Relaxed structures: amorphous SiO2/HfO2 with an oxide layer of 75% Ti and 25% Ba

Each slab has the added oxide between SiO2 below and HfO2 above. Learned potentials melted, quenched and relaxed it. DFT then relaxed only its middle, for up to 12 steps.

A slab (Ba2Hf24O110Si24Ti6), relaxed in r2SCAN:
166
Lattice="10.5 0 0 0 10.5 0 0 0 29" pbc="T T F"
O 9.453 3.037 5.445
O 6.88 1.986 5.455
O 0.9 5.006 5.548
O 8.8 5.603 5.669
O 7.811 8.13 5.69
O 8.746 0.333 5.828
O 3.539 5.602 5.846
O 6.226 5.941 5.948
Si 8.409 1.913 6.031
O 4.389 0.881 6.107
Si 9.922 4.499 6.065
O 1.839 7.519 6.059
O 4.967 3.49 6.154
Si 2.026 5.938 6.312
Si 7.684 6.596 6.291
Si 5.539 1.998 6.378
O 10.185 8.838 6.377
Si 8.664 9.329 6.438
O 2.057 10.131 6.359
Si 4.941 5.082 6.465
Si 1.22 8.806 6.802
Si 3.386 0.126 7.149
O 8.416 2.32 7.602
O 10.035 4.465 7.694
O 3.985 9.291 7.835
O 5.978 1.661 7.924
O 1.813 5.718 7.913
O 7.998 6.759 7.906
O 8.048 9.364 7.958
O 4.933 5.23 8.068
O 3.024 1.074 8.392
O 1.264 8.725 8.423
O 1.68 3.224 8.491
Si 0.859 4.606 8.608
O 5.887 7.891 8.617
Si 7.259 2.281 8.717
Si 7.469 8.053 8.758
Si 4.512 8.521 9.136
Si 1.907 1.833 9.319
O 6.698 3.687 9.3
Si 5.391 4.652 9.53
O 0.347 1.394 9.661
O 3.338 7.62 9.725
O 8.06 1.534 9.901
Si 1.903 8.409 9.851
O 0.591 4.971 10.142
O 5.043 9.706 10.102
O 4.183 3.935 10.317
O 7.715 7.813 10.364
O 5.911 5.854 10.498
Si 9.511 1.431 10.63
O 2.218 9.793 10.606
O 0.93 7.503 10.705
O 2.642 1.777 10.86
Si 1.047 6.013 11.321
O 9.457 0.018 11.408
Si 6.697 6.943 11.367
Si 5.444 9.6 11.647
Si 2.731 0.318 11.744
O 9.514 2.605 11.761
Ti 2.997 3.825 11.807
O 2.54 5.678 11.862
O 6.864 10.253 11.922
O 5.583 8 12.023
O 4.217 10.414 12.337
O 1.295 3.513 12.487
O 10.428 6.067 12.46
Si 8.365 10.078 12.512
O 7.456 6.234 12.612
O 1.798 0.279 13.007
O 8.813 8.603 12.956
Si 10.403 2.99 13.087
O 3.859 3.417 13.251
Ti 9.077 6.863 13.333
O 8.28 0.555 13.799
O 0.148 1.809 14.126
O 9.603 4.058 14.06
Ba 6.883 3.18 14.725
Ti 1.196 0.418 14.778
Ba 3.897 6.844 14.809
O 9.563 6.646 15.017
Si 8.62 0.061 15.334
O 4.586 1.519 15.295
Hf 3.407 3.268 15.316
O 2.603 9.545 15.361
O 10.186 10.124 15.401
O 4.797 4.543 15.483
O 7.786 9.228 15.644
O 1.869 4.832 15.652
Hf 10.22 4.927 15.753
O 1.984 1.644 15.944
O 5.18 8.801 15.907
Ti 4.205 10.326 15.943
O 8.095 1.377 16.177
O 8.361 4.633 16.583
Hf 6.874 8.656 17.29
O 5.939 6.676 17.45
O 5.772 0.131 17.481
O 3.235 3.307 17.52
O 0.427 3.729 17.464
O 0.666 6.755 17.523
O 3.216 6.88 17.48
O 6.303 3.094 17.65
O 3.271 10.347 17.657
O 8.305 7.124 17.793
Ti 7.248 1.426 17.935
Hf 2.113 5.148 17.87
Ti 7.421 5.492 17.927
Hf 2.037 8.569 17.936
O 0.771 10.314 17.873
Hf 2.089 1.536 17.996
O 8.098 10.169 18.088
O 8.799 1.856 18.983
Hf 4.863 3.332 19.065
Hf 4.719 6.84 19.082
Hf 9.986 3.478 19.214
O 3.668 5.069 19.245
O 8.808 5.117 19.241
Hf 9.894 6.966 19.179
Hf 4.735 10.335 19.215
Hf 9.752 10.364 19.205
O 3.561 8.577 19.319
O 3.635 1.634 19.359
O 6.068 8.617 19.381
O 6.186 5.125 19.51
O 6.174 1.506 19.634
O 0.844 1.796 19.57
O 0.949 5.083 19.602
O 1.004 8.395 19.591
O 9.036 8.619 19.749
O 10.302 3.352 21.247
O 10.3 6.855 21.247
O 5.053 3.357 21.255
O 5.053 6.857 21.254
O 5.054 10.359 21.254
O 10.303 10.357 21.251
O 2.333 3.358 21.442
O 7.581 3.359 21.448
O 2.332 6.856 21.447
O 2.333 10.356 21.445
O 7.583 10.361 21.449
O 7.582 6.86 21.454
Hf 1.218 1.606 21.728
Hf 6.467 1.61 21.738
Hf 1.22 5.105 21.729
Hf 6.47 5.109 21.739
Hf 1.22 8.606 21.73
Hf 6.471 8.611 21.737
Hf 3.803 3.356 22.837
Hf 9.057 3.356 22.835
Hf 3.806 6.855 22.838
Hf 9.06 6.857 22.838
Hf 3.805 10.356 22.837
Hf 9.057 10.359 22.837
O 5.103 1.607 23.214
O 10.355 1.607 23.207
O 5.104 5.108 23.213
O 10.355 5.105 23.203
O 5.104 8.606 23.21
O 10.356 8.602 23.206
O 2.66 1.609 23.253
O 7.912 1.61 23.262
O 2.661 5.106 23.259
O 7.914 5.107 23.265
O 2.661 8.607 23.26
O 7.914 8.613 23.264

A slab (Ba2Hf24O110Si24Ti6), relaxed in r2SCAN:
166
Lattice="10.5 0 0 0 10.5 0 0 0 30" pbc="T T F"
O 8.882 0.385 5.426
O 0.942 1.291 5.519
O 0.524 9.231 5.649
O 6.196 0.616 5.738
O 3.593 0.827 5.653
O 0.556 6.672 5.88
Si 10.387 0.167 6.006
O 7.774 2.646 6.219
O 2.601 3.229 6.161
Si 7.65 1.052 6.272
Si 2.325 1.642 6.262
O 9.667 4.363 6.377
O 2.803 8.039 6.385
Si 1.197 8.036 6.501
Si 4.857 0.524 6.637
O 7.023 5.058 6.642
O 5.389 7.23 6.568
Si 0.125 5.529 6.947
Si 8.195 3.984 6.998
O 4.294 5.002 6.973
Si 5.708 5.776 7.23
Si 4.173 8.086 7.245
O 4.696 9.592 7.338
Si 2.924 4.26 7.376
O 10.269 0.291 7.616
O 1.544 5.079 7.607
O 7.701 0.554 7.824
O 2.305 1.253 7.865
O 4.858 1.587 7.894
O 9.619 6.216 8.04
O 0.794 8.129 8.098
O 8.791 8.791 8.521
Si 8.999 10.402 8.526
O 8.339 3.732 8.595
O 3.883 7.493 8.739
Si 3.509 1.893 8.772
O 3.242 3.494 8.781
O 5.988 5.991 8.817
Si 9.894 7.629 8.777
Si 5.114 7.035 9.752
O 9.159 0.38 10.033
O 3.596 1.272 10.237
Si 8.362 3.758 10.215
O 9.986 7.472 10.388
O 5.893 8.252 10.371
O 8.766 5.237 10.666
O 9.532 2.804 10.76
O 6.933 3.236 10.903
O 4.433 6.05 10.876
Ba 6.417 0.006 11.036
O 1.024 1.257 11.114
Si 9.889 1.294 11.225
Si 2.568 1.058 11.51
Si 9.713 6.268 11.457
O 2.807 9.967 11.796
O 0.709 5.72 11.892
Si 4.575 5.785 12.434
O 9.224 0.742 12.536
Si 6.529 3.369 12.511
O 3.155 2.109 12.601
O 5.105 4.243 12.754
O 9.001 6.678 12.842
O 6.082 1.929 13.131
O 3.109 5.775 13.138
O 5.537 6.893 13.122
O 1.486 7.915 13.13
O 7.733 4.179 13.158
Si 1.552 6.256 13.174
Si 2.446 9.259 13.217
O 6.286 9.551 13.648
O 3.834 8.769 13.818
Si 5.357 8.269 13.995
O 1.736 10.437 14.044
Ba 9.486 9.194 14.071
Ti 3.736 2.913 14.158
Ti 8.612 5.352 14.327
O 0.968 5.57 14.523
O 2.064 2.985 14.808
Hf 6.13 0.78 14.955
O 4.042 1.429 15.124
O 9.477 3.895 15.197
O 8.001 0.391 15.426
O 9.145 6.914 15.404
O 7.296 5.32 15.524
O 5.506 7.849 15.534
Ti 0.766 4.073 15.632
O 6.68 2.571 15.685
O 4.424 4.584 15.699
Hf 1.767 0.862 15.874
O 2.591 7.591 16.102
O 0.174 1.947 16.204
O 0.667 9.58 16.185
Hf 8.643 2.101 16.343
Hf 4.242 6.476 16.365
Ti 8.05 6.693 16.791
O 5.574 0.16 16.968
Si 1.78 8.686 16.952
Hf 6.112 4.024 17.066
O 1.174 4.431 17.323
O 6.116 6.213 17.304
O 2.553 2.044 17.434
O 2.697 10.016 17.445
O 8.02 3.55 17.587
O 8.312 8.383 17.735
Ti 4.129 1.139 17.944
O 8.509 0.872 17.983
O 5.061 2.6 18
O 9.008 5.949 18.075
Hf 7 9.787 18.176
O 3.84 6.302 18.333
O 1.284 8.073 18.363
Hf 1.511 3.12 18.884
O 5.806 8.305 18.883
O 6.28 4.655 19.121
Ti 5.663 6.518 19.154
O 10.064 3.241 19.341
Hf 8.346 4.448 19.466
O 0.968 1.242 19.578
Hf 9.31 7.788 19.636
O 3.63 0.763 19.663
Hf 2.134 6.47 19.672
Hf 1.85 9.884 19.726
Hf 9.335 1.178 19.794
O 2.629 4.463 19.882
O 10.287 9.595 19.854
O 0.188 6.483 20.05
O 7.547 10.066 20.032
O 7.556 6.55 20.057
O 3.073 8.206 20.099
O 7.745 2.595 20.168
O 5.074 6.323 21.037
O 5.13 2.818 21.208
O 5.091 9.814 21.369
O 8.528 4.634 21.62
O 8.654 8.097 21.633
O 8.688 0.961 21.717
Hf 4.008 4.428 21.73
O 2.668 6.295 21.75
O 2.523 9.986 21.722
Hf 4.172 1.107 21.787
O 2.727 2.773 21.836
Hf 4.169 8.109 21.829
Hf 7.067 2.817 22.061
Hf 7.067 6.321 22.061
Hf 7.067 9.818 22.064
O 6.177 1.068 22.686
O 0.152 2.808 22.718
O 6.179 4.569 22.679
O 0.151 6.314 22.72
O 6.176 8.068 22.688
O 0.151 9.812 22.729
Hf 9.589 1.066 23.434
Hf 9.591 4.567 23.421
Hf 9.589 8.067 23.43
O 3.229 1.064 23.607
O 3.231 4.568 23.606
O 3.233 8.067 23.617
Hf 1.903 2.813 23.654
Hf 1.904 6.315 23.656
Hf 1.904 9.812 23.66
O 8.375 2.816 23.781
O 8.373 6.311 23.776
O 8.373 9.812 23.787
O 0.864 1.067 24.503
O 0.864 4.562 24.494
O 0.863 8.061 24.501

A slab (Ba2Hf24O110Si24Ti6), relaxed in r2SCAN:
166
Lattice="10.5 0 0 0 10.5 0 0 0 29" pbc="T T F"
O 8.595 2.858 5.196
O 0.786 3.398 5.372
O 10.207 0.818 5.46
O 5.875 2.416 5.517
O 2.65 5.409 5.534
O 3.262 2.797 5.67
O 3.583 8.041 5.744
O 1.741 9.798 5.736
Si 10.053 2.413 5.798
O 4.184 0.282 5.956
Si 7.246 3.088 6.097
Si 2.167 3.931 6.075
Si 4.482 1.883 6.201
O 9.866 8.601 6.154
O 5.073 6.066 6.308
Si 3.532 6.531 6.348
O 7.477 7.368 6.346
Si 3.209 9.513 6.331
Si 0.245 10.005 6.27
O 7.181 4.684 6.379
Si 6.567 6.095 6.882
Si 8.673 8.107 7.178
O 10.048 2.59 7.408
O 7.49 2.323 7.506
O 2.063 4.099 7.71
O 4.572 2.184 7.79
O 2.935 6.519 7.868
O 3.147 9.309 7.934
O 0.291 10.341 7.86
O 8.343 9.506 7.973
Si 8.811 2.454 8.428
O 8.938 7.068 8.447
O 6.499 6.269 8.504
Si 2.335 5.307 8.78
Si 9.527 10.202 8.87
Si 5.109 1.633 9.263
O 8.764 3.795 9.293
O 4.829 0.035 9.405
O 9.067 1.169 9.356
O 0.933 5.729 9.464
Si 7.624 6.904 9.459
Si 3.354 9.83 9.478
O 2.315 0.559 9.911
O 3.44 4.942 9.881
O 6.541 1.897 10.024
O 9.91 9.352 10.151
O 4.13 2.387 10.293
O 7.02 8.117 10.315
O 7.958 5.848 10.628
O 3.264 8.759 10.727
Si 8.61 4.409 10.754
Si 2.784 1.766 10.902
Si 0.586 5.821 11.039
O 1.986 3.154 11.19
Si 3.036 4.472 11.385
O 10.438 7.203 11.425
O 10.053 4.618 11.466
Si 7.019 2.013 11.601
Si 9.988 8.729 11.625
O 7.826 3.438 11.741
O 1.912 5.533 11.868
O 8.062 0.953 12.187
Ti 6.795 7.89 12.183
Si 3.464 8.28 12.318
O 2.988 1.252 12.385
O 4.26 4.529 12.385
O 4.766 7.309 12.398
O 8.622 8.688 12.473
O 0.568 9.585 12.466
O 5.789 2.173 12.654
O 6.313 9.384 13.031
O 2.229 7.601 13.108
O 6.929 6.39 13.193
O 3.772 9.525 13.338
Ba 10.166 2.812 13.576
Ti 7.84 10.259 13.733
Si 3.192 0.47 13.751
Hf 5.197 5.623 13.808
Si 0.459 9.831 14.087
O 9.664 0.279 14.283
O 1.704 0.343 14.392
Ti 5.817 2.285 14.451
O 1.689 4.739 14.473
Ti 1.85 6.542 14.617
O 4.19 1.151 14.798
O 7.429 3.382 14.794
O 6.838 0.838 14.861
O 4.691 3.838 14.932
O 3.696 6.384 14.924
O 0.359 8.42 14.918
O 7.861 8.957 15.089
O 9.19 6.018 15.197
Ba 5.339 9.193 15.746
O 6.284 5.888 15.845
Hf 9.103 7.799 15.971
Hf 3.115 4.402 16.07
Hf 7.909 4.781 16.083
O 1.726 6.199 16.512
O 2.028 9.954 16.828
O 2.533 2.711 16.882
O 7.61 7.523 17.447
Ti 2.828 0.947 17.472
O 4.325 4.876 17.636
O 9.993 0.389 17.744
O 4.646 0.637 17.651
O 9.636 4.972 17.653
O 4.739 7.793 17.818
O 10.049 8.05 17.789
O 7.142 4.437 17.942
Hf 6.004 6.234 17.984
Hf 0.717 6.236 18.265
Ti 0.803 9.741 18.274
O 7.282 1.844 18.799
O 1.812 7.97 18.913
O 1.972 0.541 18.998
O 1.841 4.823 19.052
Hf 5.685 0.851 19.32
Hf 8.919 0.915 19.366
Hf 8.612 4.577 19.37
Hf 8.456 8.063 19.353
O 7.403 9.817 19.365
Hf 3.642 4.33 19.459
Hf 3.683 8.031 19.458
O 7.288 6.344 19.633
O 4.679 2.613 19.869
O 9.614 2.792 19.875
O 4.536 6.144 19.879
O 9.871 6.232 19.899
O 9.985 9.59 19.935
O 4.675 9.655 19.978
O 3.396 0.932 21.578
O 8.647 0.938 21.572
O 3.393 4.435 21.575
O 8.641 4.437 21.573
O 3.395 7.935 21.578
O 8.644 7.929 21.575
O 0.672 0.93 21.773
O 5.924 0.932 21.764
O 0.67 4.432 21.778
O 5.92 4.432 21.765
O 0.672 7.926 21.776
O 5.922 7.932 21.766
Hf 4.806 2.681 22.056
Hf 10.058 2.681 22.059
Hf 4.806 6.182 22.055
Hf 10.056 6.179 22.065
Hf 4.806 9.682 22.059
Hf 10.059 9.679 22.058
Hf 2.143 0.929 23.163
Hf 7.393 0.932 23.155
Hf 2.144 4.429 23.164
Hf 7.39 4.431 23.156
Hf 2.143 7.928 23.165
Hf 7.391 7.93 23.157
O 3.437 2.681 23.529
O 8.684 2.684 23.528
O 3.439 6.182 23.532
O 8.685 6.181 23.537
O 3.437 9.684 23.535
O 8.685 9.684 23.525
O 0.995 2.68 23.59
O 6.243 2.681 23.582
O 0.997 6.179 23.596
O 6.244 6.182 23.581
O 0.995 9.678 23.588
O 6.245 9.682 23.583

A slab (Ba2Hf24O110Si24Ti6), relaxed in r2SCAN:
166
Lattice="10.5 0 0 0 10.5 0 0 0 29" pbc="T T F"
O 2.804 2.815 5.304
O 8.186 3.61 5.286
O 4.209 0.537 5.515
O 5.684 2.677 5.452
O 9.304 6.249 5.542
O 0.268 4.088 5.625
O 7.726 0.898 5.67
O 0.856 7.983 5.727
Si 4.201 2.12 5.877
O 6.186 9.282 5.948
Si 7.235 2.443 5.96
Si 9.264 4.665 5.959
O 3.549 8.567 6.035
O 8.827 8.846 5.968
Si 1.425 3.113 6.196
Si 9.853 7.605 6.278
Si 4.667 9.713 6.336
Si 7.643 9.903 6.361
O 0.707 1.694 6.59
Si 2.077 8.446 6.711
O 1.689 9.894 7.315
O 4.124 2.274 7.483
O 8.797 4.752 7.513
O 7.365 2.613 7.582
O 1.978 3.761 7.581
Si 0.971 0.713 7.873
O 2.145 7.383 7.943
O 10.065 7.369 7.905
O 4.688 10.034 7.925
O 7.71 10.076 7.972
Si 2.926 2.761 8.45
Si 7.881 3.848 8.5
O 10.11 0.345 8.636
O 6.614 4.884 8.786
O 1.993 1.491 8.88
Si 0.854 7.152 8.908
O 5.188 7.247 9.007
Si 4.962 8.902 9.205
Si 8.698 10.35 9.193
O 3.621 3.291 9.79
Si 6.112 6.066 9.775
O 8.466 3.358 9.894
O 0.8 5.882 9.887
O 0.859 8.472 9.916
O 8.821 8.956 9.987
O 6.249 9.285 10.128
O 3.699 9.161 10.162
O 8.113 0.866 10.272
O 7.4 6.872 10.35
O 6.029 2.417 10.635
Si 7.488 8.422 10.729
Si 7.647 2.293 10.837
Si 4.437 2.521 10.992
O 5.532 5.356 11.11
O 3.664 1.117 11.224
Si 0.871 5.937 11.538
Si 0.631 8.864 11.476
Si 3.485 10.011 11.524
O 2.448 6.115 11.936
O 1.908 9.781 11.883
O 0.277 7.399 12.132
O 9.995 9.826 12.196
O 8.22 2.499 12.312
O 4.194 3.485 12.264
O 0.094 4.784 12.27
O 7.649 8.636 12.325
Si 5.263 4.695 12.585
Ba 0.701 2.382 12.662
O 4.384 9.59 12.767
O 5.721 1.244 13.242
Si 8.703 9.533 13.164
O 6.431 4.012 13.468
O 4.561 5.864 13.451
Si 2.965 6.08 13.489
O 8.119 0.418 13.743
Ti 7.023 2.211 13.794
O 2.187 4.846 14.18
O 2.526 7.394 14.333
Ti 4.638 0.01 14.428
O 9.037 8.892 14.634
Ba 10.177 6.507 14.745
O 2.37 2.344 14.76
O 2.765 10.264 14.78
O 0.015 0.912 15.096
O 4.891 1.427 15.568
O 4.958 9.143 15.649
Hf 8.732 0.175 15.743
O 7.565 1.893 15.665
Ti 1.669 1.033 15.779
Hf 2.825 8.562 15.895
Hf 2.556 4.031 15.962
O 4.048 5.346 16.276
O 0.942 5.111 16.538
O 0.885 8.257 16.48
O 1.358 2.45 16.991
O 7.214 10.254 17.145
Hf 5.952 1.791 17.177
O 2.132 10.278 17.329
O 6.633 3.73 17.527
O 3.765 7.776 17.536
O 4.065 3.184 17.568
O 9.18 6.669 17.569
O 9.784 10.401 17.622
Hf 5.35 5.245 17.733
O 6.408 6.97 17.663
Hf 5.648 8.892 17.766
O 9.489 3.678 17.888
O 4.788 0.224 17.965
Ti 0.02 5.517 18.093
Ti 0.543 8.94 18.157
Ti 0.413 2.59 18.561
O 1.14 6.894 18.687
O 7.187 1.687 18.979
O 1.302 4.151 19.027
Hf 8.342 10.476 19.138
Hf 3.21 0.146 19.209
Hf 7.992 3.586 19.227
Hf 8.006 6.95 19.215
Hf 3.161 3.349 19.333
Hf 2.965 7.296 19.325
O 7.096 8.856 19.294
O 1.879 1.698 19.41
O 4.031 5.375 19.423
O 6.883 5.276 19.52
O 1.852 9.071 19.491
O 9.652 8.771 19.601
O 9.62 1.791 19.723
O 4.402 8.814 19.714
O 4.378 1.83 19.846
O 9.458 5.378 19.774
O 3.173 0.074 21.386
O 8.425 0.067 21.387
O 3.17 3.562 21.383
O 8.421 3.57 21.386
O 3.175 7.068 21.382
O 8.423 7.067 21.387
O 0.451 0.067 21.584
O 5.703 0.068 21.577
O 0.448 3.568 21.582
O 5.699 3.566 21.58
O 0.451 7.066 21.576
O 5.701 7.068 21.583
Hf 4.584 1.816 21.87
Hf 9.836 1.817 21.87
Hf 4.588 5.316 21.866
Hf 9.835 5.317 21.87
Hf 4.589 8.819 21.868
Hf 9.837 8.816 21.871
Hf 1.923 0.067 22.972
Hf 7.172 0.067 22.97
Hf 1.922 3.566 22.969
Hf 7.169 3.566 22.97
Hf 1.923 7.065 22.965
Hf 7.173 7.066 22.973
O 3.215 1.818 23.346
O 8.464 1.819 23.341
O 3.217 5.316 23.336
O 8.466 5.318 23.345
O 3.217 8.819 23.338
O 8.467 8.817 23.343
O 0.774 1.817 23.398
O 6.023 1.816 23.396
O 0.776 5.319 23.395
O 6.025 5.317 23.395
O 0.776 8.814 23.396
O 6.026 8.82 23.398

A slab (Ba2Hf24O110Si24Ti6), relaxed in r2SCAN:
166
Lattice="10.5 0 0 0 10.5 0 0 0 29" pbc="T T F"
O 7.322 1.73 5.318
O 6.641 9.567 5.398
O 9.236 10.458 5.427
O 0.609 8.67 5.543
O 7.77 4.581 5.636
O 7.495 7.1 5.584
O 1.306 0.767 5.787
O 10.034 6.24 5.85
Si 7.697 0.242 5.871
O 2.22 6.694 6.044
O 4.83 7.526 5.986
Si 6.352 8.117 6.13
Si 0.179 10.134 6.082
Si 7.357 3.101 6.225
Si 8.454 5.959 6.226
O 3.028 2.708 6.257
O 4.219 4.967 6.346
Si 0.727 7.261 6.344
Si 3.73 6.478 6.61
O 5.844 3.1 6.842
Si 1.938 1.7 6.959
Si 4.263 3.494 7.013
O 8.655 2.882 7.153
O 7.672 0.173 7.505
O 6.643 8.289 7.713
O 0.143 10.117 7.712
O 0.671 2.4 7.76
O 8.443 6.073 7.86
O 0.541 7.594 7.944
O 2.887 0.908 8.045
O 3.634 6.554 8.208
Si 9.725 2.888 8.341
Si 7.491 9.409 8.514
O 3.903 3.24 8.605
Si 0.024 8.908 8.792
O 8.905 8.731 8.926
O 10.012 4.357 8.976
Si 3.749 1.629 9.21
Si 9.005 5.607 9.325
O 5.307 1.308 9.531
O 9.497 1.989 9.669
Si 3.704 6.771 9.789
O 6.9 9.853 9.94
O 7.635 5.416 10.159
O 2.483 5.787 10.232
O 3.507 8.359 10.166
O 0.632 9.106 10.243
O 1.399 3.12 10.319
O 5.105 6.17 10.324
O 3.062 0.703 10.409
O 9.945 6.371 10.459
Si 5.995 0.422 10.719
Si 0.098 2.26 10.861
Si 2.162 4.4 10.984
Si 6.357 5.563 11.141
Si 3.426 9.742 11.059
O 0.636 0.893 11.403
O 6.14 4.017 11.611
O 4.932 10.052 11.608
O 6.825 1.427 11.688
O 3.47 3.841 11.706
Si 0.586 9.834 11.724
Si 10.477 5.997 11.951
O 9.824 2.999 12.053
O 1.115 4.87 12.122
O 2.214 9.464 12.173
Si 6.546 2.781 12.547
O 6.545 6.493 12.464
O 0.612 7.249 12.717
O 10.013 9.54 12.819
O 9.257 5.392 12.896
O 3.643 7.187 12.982
Si 9.279 3.793 13.335
O 2.728 1.609 13.475
O 7.786 3.173 13.524
O 5.4 2.471 13.643
Hf 3.625 3.392 13.584
Ti 2.175 7.799 13.607
Ti 5.435 6.788 13.947
Ba 8.984 7.846 14.368
O 4.386 5.175 14.51
O 5.367 8.539 14.554
O 9.995 3.623 14.751
Ti 2.428 0.603 14.9
O 2.085 9.246 14.894
O 2.241 3.851 14.976
O 1.933 6.804 15.208
O 6.591 6.582 15.345
Ba 6.614 1.461 15.808
O 3.893 0.635 15.856
O 1.167 1.45 15.934
Ti 0.718 3.176 16.081
Hf 3.073 5.363 16.111
Hf 5.894 8.171 16.467
Ti 1.91 8.322 16.637
O 7.871 8.894 16.552
O 0.12 8.188 16.722
O 3.942 7.549 16.798
O 1.779 4.224 17.307
O 4.601 2.5 17.353
O 7.243 3.23 17.501
O 4.484 5.08 17.486
O 5.567 10.061 17.61
O 10.174 3.093 17.659
O 2.225 9.787 17.834
Ti 9.119 8.717 17.896
Hf 3.824 0.798 17.953
O 2.051 6.971 18.044
O 9.793 10.381 17.992
O 6.112 6.941 18.15
Hf 5.597 3.74 18.528
O 9.168 6.78 18.516
Hf 4.037 6.7 18.872
O 2.206 1.62 18.975
Hf 8.649 3.069 18.993
Hf 0.792 0.036 19.234
Hf 1.294 3.461 19.242
O 7.658 1.355 19.297
Hf 0.591 6.553 19.328
O 7.79 8.753 19.383
Hf 6.494 10.341 19.413
O 7.47 4.665 19.511
Hf 7.393 6.643 19.562
O 4.917 1.256 19.677
O 2.202 5.187 19.679
O 0.142 8.551 19.723
O 10.27 1.741 19.843
O 10.15 4.714 19.772
O 4.669 8.395 19.81
O 4.911 5.155 19.873
O 0.937 3.238 21.43
O 6.186 3.243 21.424
O 0.939 6.743 21.429
O 6.187 6.739 21.422
O 0.939 10.24 21.434
O 6.188 10.24 21.424
O 3.656 3.241 21.615
O 8.911 3.242 21.623
O 3.661 6.741 21.623
O 8.909 6.744 21.618
O 3.66 10.243 21.616
O 8.913 10.241 21.624
Hf 4.776 1.493 21.903
Hf 10.028 1.492 21.915
Hf 4.774 4.99 21.905
Hf 10.024 4.994 21.909
Hf 4.777 8.493 21.903
Hf 10.028 8.491 21.914
Hf 2.19 3.239 23.013
Hf 7.437 3.241 23.01
Hf 2.19 6.741 23.014
Hf 7.437 6.74 23.008
Hf 2.195 10.24 23.015
Hf 7.44 10.239 23.01
O 0.896 1.492 23.391
O 3.34 1.491 23.432
O 6.144 1.494 23.377
O 8.585 1.491 23.436
O 0.892 4.995 23.382
O 3.335 4.987 23.434
O 6.14 4.992 23.38
O 8.582 4.993 23.433
O 0.898 8.49 23.389
O 3.341 8.494 23.433
O 6.144 8.492 23.378
O 8.586 8.489 23.436
